Relaxed crystal structures

K3AlF6 (I4/m), relaxed in r2SCAN:
{"group": "I4/m", "cell": {"a": 13.263, "c": 8.573}, "sites": [["K", "2a", 0, 0, 0], ["K", "4d", 0, 0.5, 0.25], ["K", "8h", 0.2373, 0.4108, 0], ["K", "16i", 0.1044, 0.2172, 0.228], ["Al", "2b", 0, 0, 0.5], ["Al", "8h", 0.0925, 0.696, 0], ["F", "4e", 0, 0, 0.2908], ["F", "8h", 0.0364, 0.3529, 0], ["F", "8h", 0.0405, 0.8208, 0], ["F", "8h", 0.1416, 0.571, 0], ["F", "8h", 0.2195, 0.7495, 0], ["F", "8h", 0.3763, 0.5619, 0], ["F", "16i", 0.0938, 0.6976, 0.2125]]}

KMgBr3 (Pnma), relaxed in r2SCAN:
{"group": "Pnma", "cell": {"a": 9.384, "b": 4.037, "c": 15.154}, "sites": [["K", "4c", 0.0598, 0.25, 0.1762], ["Mg", "4c", 0.3362, 0.25, 0.946], ["Br", "4c", 0.2212, 0.25, 0.7918], ["Br", "4c", 0.3275, 0.25, 0.5077], ["Br", "4c", 0.4793, 0.25, 0.1009]]}

CsBO2 (R-3c), relaxed in r2SCAN:
{"group": "R-3c", "cell": {"a": 13.704, "c": 8.364}, "sites": [["Cs", "18e", 0.4407, 0, 0.25], ["B", "18e", 0.1056, 0, 0.25], ["O", "18e", 0.2017, 0, 0.25], ["O", "18e", 0.8992, 0, 0.25]]}

Rb2AsS3 (C2/m), relaxed in r2SCAN:
{"group": "C2/m", "cell": {"a": 7.984, "b": 12.558, "c": 8.674, "beta": 107.53}, "sites": [["Rb", "4g", 0, 0.1557, 0], ["Rb", "4h", 0, 0.304, 0.5], ["As", "4i", 0.443, 0, 0.8457], ["S", "4i", 0.3278, 0, 0.2369], ["S", "8j", 0.212, 0.3576, 0.223]]}

Rb2AsS3 (P21/c), relaxed in r2SCAN:
{"group": "P2_1/c", "cell": {"a": 8.167, "b": 11.825, "c": 18.062, "beta": 99.7}, "sites": [["Rb", "4e", 0.7452, 0.4664, -0.0004], ["Rb", "4e", 0.7338, 0.1141, 0.9999], ["Rb", "4e", 0.2886, 0.4524, 0.2642], ["Rb", "4e", 0.235, 0.027, 0.2565], ["As", "4e", 0.1255, 0.2495, 0.9135], ["As", "4e", 0.335, 0.242, 0.1336], ["S", "4e", 0.1036, 0.2759, 0.0364], ["S", "4e", 0.3741, 0.276, 0.8939], ["S", "4e", 0.9592, 0.3808, 0.8623], ["S", "4e", 0.032, 0.0822, 0.8856], ["S", "4e", 0.5101, 0.3783, 0.1231], ["S", "4e", 0.4468, 0.082, 0.1113]]}

Rb6O2Te (P4/mmm), relaxed in r2SCAN:
{"group": "P4/mmm", "cell": {"a": 5.51, "c": 11.669}, "sites": [["Rb", "1a", 0, 0, 0], ["Rb", "1b", 0, 0, 0.5], ["Rb", "4i", 0, 0.5, 0.2166], ["O", "2g", 0, 0, 0.2686], ["Te", "1c", 0.5, 0.5, 0]]}

Rb6O2Te (Fm-3m), relaxed in r2SCAN:
{"group": "Fm-3m", "cell": {"a": 11.153}, "sites": [["Rb", "24d", 0, 0.25, 0.25], ["O", "8c", 0.25, 0.25, 0.25], ["Te", "4a", 0, 0, 0]]}
